Relaxed surfaces of NdSeThP3 (P21/m)

Miller indices refer to the conventional cell with roughly a = 5.6 Å, b = 5.6 Å, c = 17.1 Å, beta = 91.2°. A slab's termination, or an adsorbate's site, needn't be the most stable one. Unless it was free, the lattice is the bulk crystal's, which may come from another functional.

A (001) slab (4 Nd, 12 P, 4 Se and 4 Th atoms), relaxed in PBEsol:
24
Lattice="5.5649 0 0 0 5.6214 0 0 0 30.4926" pbc="T T F"
Se 1.391 0.474 7.764
Se 4.174 3.27 7.808
Nd 4.174 0.46 8.63
Nd 1.391 3.282 8.875
P 3.033 4.879 11.056
P 5.314 4.879 11.056
P 0.245 1.476 11.164
P 2.538 1.476 11.164
Th 4.174 3.068 13.414
Th 1.391 0.232 13.569
P 4.174 0.274 14.079
P 1.391 3.07 14.145
P 4.174 3.047 16.348
P 1.391 0.221 16.413
Th 4.174 0.263 16.923
Th 1.391 3.049 17.079
P 3.027 4.641 19.328
P 5.32 4.641 19.328
P 0.251 1.238 19.436
P 2.532 1.238 19.436
Nd 4.174 2.834 21.618
Nd 1.391 0.035 21.862
Se 4.174 0.021 22.728
Se 1.391 2.847 22.685

A (010) slab (8 Nd, 24 P, 8 Se and 8 Th atoms), relaxed in PBEsol:
48
Lattice="5.6214 0 0 -0.495 17.0099 0 0 0 26.2542" pbc="T T F"
P 1.154 4.361 8.017
P 0.347 11.906 8.263
Se 5.538 1.059 8.769
Se 2.271 15.777 8.831
Th -0.037 6.814 8.916
P 2.768 7.482 8.868
P -0.21 9.821 8.851
Nd 2.705 2.001 9.002
Nd 5.081 15.086 9.054
Th 2.623 10.261 9.181
P 1.05 4.389 10.159
P 0.696 12.675 10.328
P 4.43 4.314 10.546
P 4.132 12.593 10.761
Nd -0.01 1.878 11.644
Th 2.649 6.662 11.63
P -0.154 7.373 11.618
Se 2.783 1.048 11.721
Nd 2.3 14.905 11.742
P 2.57 9.619 11.83
Se 5.112 15.871 11.755
Th -0.223 10.214 11.859
P 4.408 4.314 12.829
P 4.074 12.603 13.032
P 1.053 4.407 13.222
P 0.719 12.696 13.425
Th 5.35 6.796 14.395
P 2.557 7.39 14.424
Se 0.014 1.138 14.499
Nd 2.826 2.105 14.512
Se 2.343 15.962 14.534
P 5.281 9.637 14.636
Th 2.478 10.348 14.624
Nd 5.137 15.132 14.61
P 0.994 4.417 15.493
P 0.697 12.696 15.708
P 4.43 4.335 15.926
P 4.076 12.621 16.096
Th 2.503 6.749 17.074
Nd 0.046 1.924 17.2
Th 5.163 10.196 17.338
Nd 2.422 15.009 17.252
Se 2.855 1.232 17.423
P 5.336 7.189 17.403
P 2.358 9.528 17.386
Se -0.411 15.951 17.485
P 4.779 5.104 17.991
P 3.972 12.648 18.237

A (100) slab (8 Nd, 24 P, 8 Se and 8 Th atoms), relaxed in PBEsol with the first 20 atoms held:
48
Lattice="5.5649 0 0 0 17.0171 0 0 0 25.2402" pbc="T T F"
Nd 1.391 1.894 10.618
Th 1.391 10.18 10.635
Se 4.174 1.12 10.655
P 1.391 7.336 10.71
P 4.174 9.681 10.688
Se 1.391 15.897 10.743
Th 4.174 6.837 10.763
Nd 4.174 15.123 10.78
P 0.251 4.341 11.811
P 2.532 4.341 11.811
P 0.248 12.633 11.803
P 2.535 12.633 11.803
Nd 4.174 2.166 13.429
Se 1.391 1.15 13.471
P 4.174 7.485 13.529
P 1.391 9.695 13.488
Th 4.174 10.416 13.466
Se 4.174 16.031 13.546
Th 1.391 6.764 13.552
Nd 1.391 15.015 13.588
Se 1.391 1.105 7.65
Se 4.174 15.786 7.713
P 4.174 7.241 7.771
P 1.391 9.593 7.75
Nd 4.174 1.772 8.008
Th 4.174 10.002 8.018
Th 1.391 6.816 8.081
Nd 1.391 15.065 8.139
P 3.034 4.372 9.548
P 5.314 4.372 9.548
P 3.035 12.683 9.54
P 5.312 12.683 9.54
P 3.023 4.525 15.026
P 5.325 4.525 15.026
P 3.022 12.813 15.03
P 5.325 12.813 15.03
Nd 1.391 1.988 16.205
Th 1.391 10.321 16.203
Se 4.174 1.267 16.316
Th 4.174 6.962 16.307
P 1.391 7.519 16.303
P 4.174 9.781 16.31
Nd 4.174 15.258 16.345
Se 1.391 16.043 16.405
P 0.272 4.507 17.18
P 2.51 4.507 17.18
P 0.27 12.81 17.188
P 2.512 12.81 17.188

A (201) slab (16 Nd, 48 P, 16 Se and 16 Th atoms), relaxed in PBEsol with the first 36 atoms held:
96
Lattice="5.5649 0 0 0 34.6563 0 0 0 26.1136" pbc="T T F"
Se 4.174 16.28 11.195
Se 1.391 33.558 11.211
P 0.251 4.464 11.379
P 2.532 4.464 11.379
Nd 1.391 15.285 11.402
Nd 4.174 32.8 11.373
P 3.03 22.012 11.945
P 5.317 22.012 11.945
Th 4.174 10.727 12.026
Th 1.391 27.899 12.031
P 1.391 10.019 12.166
P 4.174 27.416 12.164
P 4.174 7.845 12.564
P 1.391 25.105 12.566
Th 1.391 7.137 12.704
Th 4.174 24.621 12.699
P 0.248 30.509 12.785
P 2.535 30.509 12.785
Nd 4.174 2.58 13.328
P 3.033 13.4 13.351
P 5.314 13.4 13.351
Nd 1.391 19.72 13.357
Se 1.391 1.584 13.535
Se 4.174 18.963 13.519
Se 1.391 16.766 13.97
Se 4.174 34.145 13.954
Nd 4.174 16.008 14.132
P 0.251 22.329 14.138
P 2.532 22.329 14.138
Nd 1.391 33.149 14.161
P 3.03 5.22 14.704
P 5.317 5.22 14.704
Th 1.391 11.107 14.79
Th 4.174 28.592 14.786
P 4.174 10.624 14.923
P 1.391 27.883 14.925
Se 4.174 18.167 7.792
Se 1.391 0.601 7.854
Nd 4.174 1.359 8.122
P 3.059 12.468 8.066
P 5.289 12.468 8.066
Nd 1.391 18.786 8.125
Se 4.174 32.986 8.259
Se 1.391 15.859 8.403
Nd 4.174 15.128 8.579
Nd 1.391 32.34 8.769
P 3.054 4.121 9.224
P 5.293 4.121 9.224
Th 1.391 10.127 9.344
P 0.338 21.427 9.281
P 2.444 21.427 9.281
P 1.391 26.891 9.28
P 4.174 9.55 9.418
Th 4.174 27.277 9.443
P 1.391 7.345 9.825
P 4.174 24.61 9.766
Th 4.174 6.823 9.95
Th 1.391 24.049 9.991
P 0.243 12.742 10.194
P 2.54 12.742 10.194
Nd 1.391 1.892 10.611
Nd 4.174 19.321 10.629
P 3.034 30.204 10.579
P 5.314 30.204 10.579
Se 4.174 1.055 10.845
Se 1.391 18.314 10.873
P 1.391 8.333 15.283
P 4.174 25.737 15.254
Th 4.174 7.785 15.443
Th 1.391 24.995 15.419
P 0.249 13.719 15.553
P 2.533 13.719 15.553
P 3.026 31.181 15.963
P 5.321 31.181 15.963
Nd 1.391 2.835 16.133
Nd 4.174 20.294 16.085
Se 4.174 2.112 16.311
Se 1.391 19.468 16.398
Nd 1.391 16.628 16.718
Se 1.391 34.616 16.804
P 0.273 5.529 16.866
P 2.51 5.529 16.866
P 3.122 22.887 16.869
P 5.225 22.887 16.869
Nd 4.174 33.795 16.852
Se 4.174 17.155 17.001
Th 4.174 11.517 17.449
Th 1.391 28.81 17.543
P 4.174 28.293 17.662
P 1.391 11.127 17.787
Th 1.391 8.334 17.969
Th 4.174 25.551 17.973
P 0.279 31.472 18.088
P 2.504 31.472 18.088
P 4.174 8.842 18.165
P 1.391 25.993 18.164

A (10-1) slab (8 Nd, 24 P, 8 Se and 8 Th atoms), relaxed in PBEsol with the first 18 atoms held:
48
Lattice="5.5649 0 0 0 17.7656 0 0 0 26.609" pbc="T T F"
Th 1.391 5.515 12.343
Nd 4.174 14.321 12.358
P 4.174 6.206 12.55
P 0.248 11.635 12.54
P 2.535 11.635 12.54
Se 1.391 15.067 12.567
P 3.03 2.886 13.22
P 5.317 2.886 13.22
P 1.391 8.315 13.21
Se 4.174 17.22 13.192
Nd 1.391 0.2 13.402
Th 4.174 9.007 13.417
Nd 1.391 13.33 14.987
Th 4.174 4.844 15.103
P 1.391 5.334 15.211
P 0.251 2.145 15.308
P 2.532 2.145 15.308
Se 4.174 14.307 15.269
Se 4.174 1.026 7.725
Nd 1.391 1.946 8.074
P 3.048 4.449 8.067
P 5.299 4.449 8.067
Th 4.174 6.477 9.789
P 1.391 6.98 9.844
Nd 1.391 14.949 9.813
Se 4.174 15.786 9.762
P 0.236 3.717 10.097
P 2.546 3.717 10.097
Se 1.391 0.155 10.398
P 3.035 12.376 10.499
P 5.313 12.376 10.499
Nd 4.174 1.081 10.621
P 4.174 9.17 10.558
Th 1.391 9.627 10.687
P 3.024 10.725 15.812
P 5.323 10.725 15.812
P 4.174 7.556 15.882
Nd 4.174 17.272 15.931
Th 1.391 8.081 16.006
Se 1.391 16.454 15.977
Th 1.391 4.267 17.672
Nd 4.174 12.628 17.662
P 0.247 9.984 17.876
P 2.535 9.984 17.876
P 4.174 4.56 18.026
Se 1.391 13.468 17.971
Th 4.174 7.322 18.557
P 1.391 6.793 18.751

A (201) slab (16 Nd, 48 P, 16 Se and 16 Th atoms), relaxed in PBEsol with the first 36 atoms held:
96
Lattice="5.5649 0 0 0 34.6563 0 0 0 27.4662" pbc="T T F"
P 3.03 22.012 11.945
P 5.317 22.012 11.945
Th 4.174 10.727 12.026
Th 1.391 27.899 12.031
P 1.391 10.019 12.166
P 4.174 27.416 12.164
P 4.174 7.845 12.564
P 1.391 25.105 12.566
Th 1.391 7.137 12.704
Th 4.174 24.621 12.699
P 0.248 30.509 12.785
P 2.535 30.509 12.785
Nd 4.174 2.58 13.328
P 3.033 13.4 13.351
P 5.314 13.4 13.351
Nd 1.391 19.72 13.357
Se 1.391 1.584 13.535
Se 4.174 18.963 13.519
Se 1.391 16.766 13.97
Se 4.174 34.145 13.954
Nd 4.174 16.008 14.132
P 0.251 22.329 14.138
P 2.532 22.329 14.138
Nd 1.391 33.149 14.161
P 3.03 5.22 14.704
P 5.317 5.22 14.704
Th 1.391 11.107 14.79
Th 4.174 28.592 14.786
P 4.174 10.624 14.923
P 1.391 27.883 14.925
P 1.391 8.313 15.325
P 4.174 25.71 15.323
Th 4.174 7.829 15.458
P 0.248 13.717 15.544
P 2.535 13.717 15.544
Th 1.391 25.002 15.463
Se 1.391 0.649 7.851
Nd 4.174 1.402 8.131
Se 4.174 33.02 8.28
Nd 1.391 32.401 8.798
P 3.055 4.184 9.225
P 5.292 4.184 9.225
P 4.174 9.699 9.288
P 1.391 26.833 9.291
Th 1.391 10.167 9.467
Th 4.174 27.278 9.48
P 4.174 24.517 9.682
P 1.391 7.423 9.819
Th 4.174 6.914 9.927
Th 1.391 24.145 10.067
Se 1.391 18.568 10.484
P 3.034 30.189 10.548
P 5.314 30.189 10.548
Nd 1.391 1.941 10.611
P 0.341 12.839 10.562
P 2.441 12.839 10.562
Se 4.174 1.06 10.846
Nd 4.174 19.078 10.777
Se 4.174 16.242 11.082
Se 1.391 33.633 11.245
P 0.248 4.501 11.38
P 2.534 4.501 11.38
Nd 1.391 15.415 11.409
Nd 4.174 32.765 11.395
P 3.024 31.2 15.944
P 5.324 31.2 15.944
Nd 1.391 2.859 16.135
Nd 4.174 20.424 16.148
Se 4.174 2.118 16.308
Se 1.391 19.45 16.296
Se 4.174 17.402 16.626
Nd 4.174 33.82 16.845
Se 1.391 34.625 16.787
P 0.271 5.533 16.859
P 2.512 5.533 16.859
Nd 1.391 16.403 16.863
P 3.023 22.985 17.298
P 5.324 22.985 17.298
Th 4.174 11.643 17.51
Th 1.391 28.909 17.508
P 1.391 11.044 17.698
P 4.174 28.391 17.691
Th 1.391 8.34 18.028
P 1.391 26.163 18.061
P 0.273 31.537 18.073
P 2.51 31.537 18.073
P 4.174 8.829 18.21
P 3.122 14.284 18.197
P 5.225 14.284 18.197
Th 4.174 25.597 18.157
Nd 1.391 20.616 18.919
Se 4.174 19.873 19.126
Nd 4.174 16.924 19.369
P 0.273 23.273 19.428
P 2.509 23.273 19.428
Se 1.391 17.561 19.683

A (101) slab (8 Nd, 24 P, 8 Se and 8 Th atoms), relaxed in PBEsol with the first 24 atoms held:
48
Lattice="5.5649 0 0 0 18.0762 0 0 0 24.9442" pbc="T T F"
Nd 1.391 1.775 10.512
Th 4.174 10.76 10.57
Se 4.174 1.051 10.788
P 1.391 10.082 10.816
P 0.251 4.472 10.886
P 2.532 4.472 10.886
P 4.174 7.994 11.541
P 3.033 13.604 11.471
P 5.314 13.604 11.471
Se 1.391 17.025 11.569
Th 1.391 7.316 11.787
Nd 4.174 16.301 11.844
Nd 4.174 2.907 13.1
Th 1.391 11.558 13.243
P 4.174 11.1 13.448
Se 1.391 1.955 13.456
P 0.248 14.252 13.59
P 2.535 14.252 13.59
P 3.03 5.726 14.056
P 5.317 5.726 14.056
P 1.391 8.878 14.198
Se 4.174 18.024 14.191
Th 4.174 8.42 14.404
Nd 1.391 17.071 14.547
Se 1.391 0.203 7.89
Nd 4.174 0.9 8.049
P 4.174 9.321 8.038
Th 1.391 9.809 8.128
P 3.055 3.859 8.807
P 5.293 3.859 8.807
P 0.344 12.649 8.832
P 2.439 12.649 8.832
Se 4.174 16.157 8.811
P 1.391 7.158 8.895
Th 4.174 6.639 9.087
Nd 1.391 15.358 9.215
Nd 1.391 3.545 15.873
Th 4.174 12.499 15.856
P 0.273 6.318 16.145
P 2.51 6.318 16.145
P 1.391 11.928 16.129
Se 4.174 2.805 16.169
P 3.126 15.21 16.205
P 5.222 15.21 16.205
Th 1.391 9.309 16.866
Nd 4.174 18.014 16.949
P 4.174 9.821 16.977
Se 1.391 0.652 17.12

A (10-2) slab (12 Nd, 36 P, 12 Se and 12 Th atoms), relaxed in PBEsol with the first 29 atoms held:
72
Lattice="5.5649 0 0 0 20.121 0 0 0 30.1683" pbc="T T F"
P 4.174 8.037 12.619
Se 4.174 18.072 12.562
Th 1.391 8.48 12.854
Nd 1.391 18.735 12.964
Nd 1.391 13.844 13.251
Th 1.391 4.018 13.365
P 3.033 11.135 13.378
P 5.314 11.135 13.378
P 3.03 1.25 13.506
P 5.317 1.25 13.506
P 4.174 4.629 13.749
Se 4.174 14.71 13.784
P 1.391 6.484 14.95
Se 1.391 16.524 14.915
P 0.248 9.862 15.192
P 2.535 9.862 15.192
Th 4.174 7.095 15.334
P 0.251 20.098 15.32
P 2.532 20.098 15.32
Nd 4.174 17.39 15.447
Nd 4.174 12.499 15.735
Th 4.174 2.633 15.845
P 1.391 3.076 16.08
Se 1.391 13.161 16.136
Se 4.174 15.07 17.315
P 4.174 5.034 17.371
Th 1.391 5.477 17.606
Nd 1.391 15.732 17.716
Nd 1.391 10.841 18.004
Se 4.174 0.962 7.702
Nd 1.391 1.712 8.246
P 3.071 14.032 8.746
P 5.277 14.032 8.746
Nd 1.391 16.691 8.739
P 3.029 4.29 8.813
P 5.318 4.29 8.813
Th 1.391 7.101 8.878
P 4.174 7.683 8.882
Se 4.174 17.553 8.864
Se 1.391 19.509 10.032
P 1.391 9.504 10.224
P 0.262 12.727 10.421
P 2.521 12.727 10.421
Nd 4.174 0.192 10.523
P 0.244 2.992 10.589
P 2.538 2.992 10.589
Th 4.174 10.008 10.572
Nd 4.174 15.454 11.019
Th 4.174 5.636 11.107
P 1.391 6.068 11.384
Se 1.391 16.142 11.448
Th 1.391 1.036 18.11
P 3.025 8.098 18.106
P 5.322 8.098 18.106
P 3.018 18.396 18.212
P 5.33 18.396 18.212
P 4.174 1.622 18.547
Se 4.174 11.687 18.613
Se 1.391 13.608 19.835
P 1.391 3.543 19.862
P 0.25 6.846 19.909
P 2.532 6.846 19.909
Th 4.174 4.11 19.976
Nd 4.174 14.423 19.978
P 0.242 17.149 20.01
P 2.54 17.149 20.01
Nd 4.174 9.427 20.416
Th 4.174 19.782 20.543
P 1.391 0.009 20.868
Se 1.391 10.162 20.92
P 4.174 2.157 22.186
Th 1.391 2.251 22.207

A (10-3) slab (12 Nd, 36 P, 12 Se and 12 Th atoms), relaxed in PBEsol with the first 36 atoms held:
72
Lattice="5.5649 0 0 0 23.607 0 0 0 30.2838" pbc="T T F"
P 1.391 5.128 12.287
Th 4.174 9.215 12.365
Se 4.174 16.986 12.38
Nd 1.391 21.093 12.387
P 0.248 11.954 12.784
P 2.535 11.954 12.784
P 3.03 23.566 13.449
P 5.317 23.566 13.449
Nd 4.174 14.427 13.846
Th 1.391 2.698 13.868
P 4.174 6.785 13.946
Se 1.391 18.534 13.853
Th 1.391 7.172 14.266
P 4.174 3.22 14.367
Se 1.391 14.995 14.373
Nd 4.174 19.276 14.549
P 0.251 21.954 14.97
P 2.532 21.954 14.97
P 3.033 9.668 15.314
P 5.314 9.668 15.314
Nd 1.391 12.346 15.735
P 1.391 4.796 15.917
Se 4.174 16.627 15.911
Th 4.174 0.843 16.018
P 1.391 1.23 16.337
Th 4.174 5.317 16.416
Se 4.174 13.088 16.431
Nd 1.391 17.195 16.438
P 0.248 8.056 16.834
P 2.535 8.056 16.834
P 3.03 19.668 17.5
P 5.317 19.668 17.5
Nd 4.174 10.529 17.897
Se 1.391 14.636 17.904
Th 1.391 22.407 17.919
P 4.174 2.887 17.997
Se 4.174 0.653 7.836
Nd 1.391 1.356 8.45
P 3.029 3.871 9.444
P 5.319 3.871 9.444
Se 1.391 22.459 9.84
Th 1.391 6.694 10.096
P 4.174 7.249 10.25
Nd 4.174 23.238 10.545
P 0.248 2.293 10.962
P 2.535 2.293 10.962
P 3.067 13.522 11.34
P 5.281 13.522 11.34
Se 4.174 20.486 11.763
P 1.391 8.764 11.919
Nd 1.391 16.157 11.905
Th 4.174 4.761 11.962
Th 1.391 3.291 18.291
Nd 4.174 15.392 18.347
Se 1.391 11.145 18.549
P 4.174 22.899 18.461
P 0.246 18.082 18.998
P 2.537 18.082 18.998
P 3.03 5.743 19.327
P 5.318 5.743 19.327
Nd 1.391 8.411 19.736
Th 4.174 20.585 20.046
P 1.391 0.924 20.12
Th 4.174 1.461 20.353
P 1.391 20.864 20.42
Se 4.174 9.187 20.464
P 0.251 4.17 20.843
P 2.531 4.17 20.843
Nd 4.174 6.694 21.833
P 4.174 22.717 22.13
Th 1.391 22.805 22.17
Se 1.391 7.361 22.46

A (112) slab (12 Nd, 36 P, 12 Se and 12 Th atoms), relaxed in PBEsol:
72
Lattice="7.91 0 0 -0.4318 18.9084 0 0 0 25.5092" pbc="T T F"
Se 4.935 1.33 7.633
Se 0.912 1.474 7.775
P 1.054 10.496 7.818
P 3.859 16.167 8.218
P 5.768 11.452 8.396
P 0.417 6.618 8.47
P 0.374 15.918 8.523
P 4.855 6.611 8.708
Th 0.562 12.963 8.972
Nd 2.475 18.686 9.016
Nd 6.426 18.671 9.072
Nd 4.967 3.712 9.199
Th 6.939 8.992 9.212
Nd 0.992 3.916 9.363
Th 2.823 9.183 9.392
Th 4.476 13.69 9.418
P 2.287 15.689 9.673
P 6.739 6.161 9.925
P 3.215 6.017 10.147
P 6.841 15.319 10.103
P 2.64 11.844 10.539
P 6.472 11.768 10.457
Se 3.005 2.289 10.673
Se 6.902 2.309 10.7
P 4.877 8.845 11.331
Se 0.532 18.399 11.278
Se 4.462 18.413 11.296
P 0.833 8.883 11.385
P 0.225 14.515 11.758
P 4.515 5.285 11.88
P 0.937 5.064 12.241
P 4.593 14.329 12.242
Th 4.608 11.4 12.638
Th 0.701 11.518 12.624
Nd 2.484 16.636 12.578
Nd 6.448 16.825 12.685
Nd 1.03 2.084 12.824
Nd 4.994 2.272 12.932
Th 6.777 7.39 12.885
Th 2.87 7.509 12.872
P 2.885 4.579 13.267
P 6.541 13.844 13.268
P 2.963 13.623 13.629
P 7.253 4.394 13.751
P 6.645 10.026 14.124
Se 3.016 0.496 14.213
Se 6.946 0.509 14.231
P 2.601 10.063 14.179
Se 0.577 16.6 14.809
Se 4.473 16.619 14.836
P 4.838 7.065 14.97
P 1.006 7.141 15.052
P 0.638 3.589 15.406
P 4.263 12.891 15.362
P 0.739 12.748 15.585
P 5.191 3.22 15.837
Th 3.003 5.219 16.091
Th 4.655 9.726 16.117
Nd 6.487 14.993 16.146
Th 0.54 9.917 16.297
Nd 2.512 15.196 16.31
Nd 1.052 0.238 16.437
Nd 5.003 0.222 16.494
Th 6.917 5.946 16.537
P 2.623 12.297 16.802
P 7.104 2.99 16.986
P 7.061 12.291 17.039
P 1.71 7.457 17.113
P 3.619 2.741 17.291
P 6.424 8.413 17.691
Se 6.567 17.435 17.735
Se 2.544 17.578 17.876
